Relaxed point defects in BiNiO3 (P-1)

Each is one defect in a periodic cell, named by the atoms that it adds and removes. Nearby atoms may have rearranged, and its site needn't be the most stable one. Unless it was free, the lattice is the bulk crystal's, which may come from another functional.

One interstitial O atom (Bi12Ni12O37), relaxed in r2SCAN+U with the lattice free:
61
Lattice="5.5724 5.7412 -0.0029 -5.436 -0.2714 -7.7291 -5.248 6.0093 7.7439" pbc="T T T"
Bi -5.366 2.275 -5.959
O -2.066 2.969 -5.825
O -0.64 5.661 -5.797
Bi -2.574 5.002 -5.422
O -4.191 3.937 -4.481
O -3.641 0.865 -4.168
O -3.451 6.609 -4.23
Ni -2.67 2.623 -3.812
Ni 0.153 5.565 -3.842
O -1.673 4.483 -3.485
O -1.152 1.369 -3.167
O -0.973 7.149 -3.221
Bi -2.51 6.054 -2.158
Bi 2.918 5.947 -2.109
O -4.503 5.487 -1.957
O -3.255 2.316 -1.855
O 0.904 5.388 -1.94
O -3.054 8.112 -1.903
Bi 0.063 3.034 -1.799
Bi -5.369 3.131 -1.757
O 3.888 4.649 -0.727
O -7.025 4.768 -0.672
O -1.635 4.82 -0.688
O -0.873 1.828 -0.256
O -6.123 7.598 -0.236
O -0.664 7.607 -0.231
Ni -2.577 3.092 -0.091
Ni 0.077 5.65 -0.017
Ni -5.287 5.759 -0.01
Ni -7.917 8.53 0.032
Ni -2.479 8.616 -0.031
Ni -5.119 11.429 0
O 0.953 3.757 0.215
O -4.472 3.961 0.224
O -4.28 9.566 0.207
O 1.955 6.125 0.489
O -8.963 6.659 0.687
O -3.519 6.733 0.664
O 2.067 7.462 0.896
O -1.954 3.52 1.825
Bi -5.121 8.307 1.771
Bi 0.229 8.458 1.808
O -1.974 9.137 1.836
O -6.055 5.989 1.948
O -0.577 6.066 1.932
Bi -8.06 5.45 2.174
Bi -2.586 5.529 2.153
O -4.096 4.315 3.157
O -4.006 10.014 3.22
O -3.473 6.938 3.536
Ni -2.6 3.013 3.822
Ni -5.268 5.844 3.864
Ni 0.162 5.864 3.853
Ni -2.494 8.729 3.87
O -1.644 4.823 4.186
O -1.506 10.517 4.198
O -0.992 7.425 4.53
Bi -2.479 6.25 5.579
O -4.48 5.712 5.786
O -3.07 8.321 5.883
Bi 0.182 9.129 5.943

One Ni vacancy (Bi16Ni15O48), relaxed in r2SCAN+U:
79
Lattice="-5.2525 5.3813 -7.7094 10.8065 0.0154 -0.0224 -5.2721 4.8323 -23.1678" pbc="T T T"
O -3.956 8.784 -27.799
O 1.331 8.653 -27.66
O -1.507 9.311 -26.725
O -6.8 9.182 -26.621
O -3.2 7.214 -25.089
O 2.298 7.243 -25.043
Bi -5.369 7.953 -24.952
Bi 0.152 7.948 -24.945
O -6.363 6.484 -23.648
O -0.774 6.705 -23.402
Ni -2.576 7.759 -23.264
Ni -7.927 7.701 -23.111
O 1.916 5.756 -22.603
O -3.587 5.924 -22.591
Bi 0.046 7.452 -21.379
Bi -2.724 4.463 -21.332
O -0.698 5.058 -21.277
O 4.802 5.14 -21.276
O -7.205 8.202 -21.274
Bi 2.819 4.57 -21.09
Bi -4.974 7.509 -21.144
O -3.471 5.755 -19.761
O 1.961 6.003 -19.699
Ni 0.165 4.899 -19.381
Ni 5.544 4.906 -19.361
O -6.354 6.53 -18.661
O -0.842 6.417 -18.621
Bi -2.498 5.371 -17.782
Bi 2.92 5.384 -17.659
O 0.94 4.709 -17.427
O -4.483 4.815 -17.408
O -2.991 7.312 -17.146
O -1.589 4.171 -16.178
O 3.797 4.18 -16.186
O -6.062 6.958 -15.725
O -0.537 7.022 -15.68
Ni -5.262 5.107 -15.439
Ni 0.141 5.115 -15.45
O 0.819 3.207 -15.219
O 6.344 3.271 -15.175
O -3.515 6.049 -14.714
O 1.871 6.058 -14.721
O 3.273 2.917 -13.754
O 4.765 5.414 -13.492
O -0.658 5.52 -13.473
Bi -2.638 4.845 -13.24
Bi 2.78 4.859 -13.118
O 1.124 3.812 -12.279
O 6.636 3.7 -12.239
Ni -2.636 2.416 -11.584
Ni -5.262 5.323 -11.539
Ni 0.117 5.33 -11.519
O -1.679 4.226 -11.201
O 3.753 4.475 -11.139
Bi 5.256 2.72 -9.756
Bi -2.537 5.659 -9.81
O 7.487 2.027 -9.626
O -4.52 5.089 -9.624
O 0.98 5.171 -9.623
Bi 3.006 5.766 -9.568
Bi 0.236 2.777 -9.521
O 3.869 4.305 -8.309
O -1.634 4.473 -8.297
Ni 8.209 2.528 -7.788
Ni 2.858 2.47 -7.636
O 1.056 3.524 -7.498
O 6.645 3.745 -7.252
Bi 0.13 2.281 -5.954
Bi 5.651 2.276 -5.948
O -2.016 2.986 -5.857
O 3.482 3.015 -5.811
O 7.082 1.047 -4.279
O 1.789 0.918 -4.175
Ni -2.626 2.691 -3.855
Ni 2.777 2.698 -3.866
O -1.049 1.576 -3.24
O 4.238 1.445 -3.101
Ni 0 0 0
Ni 5.403 0.008 -0.011
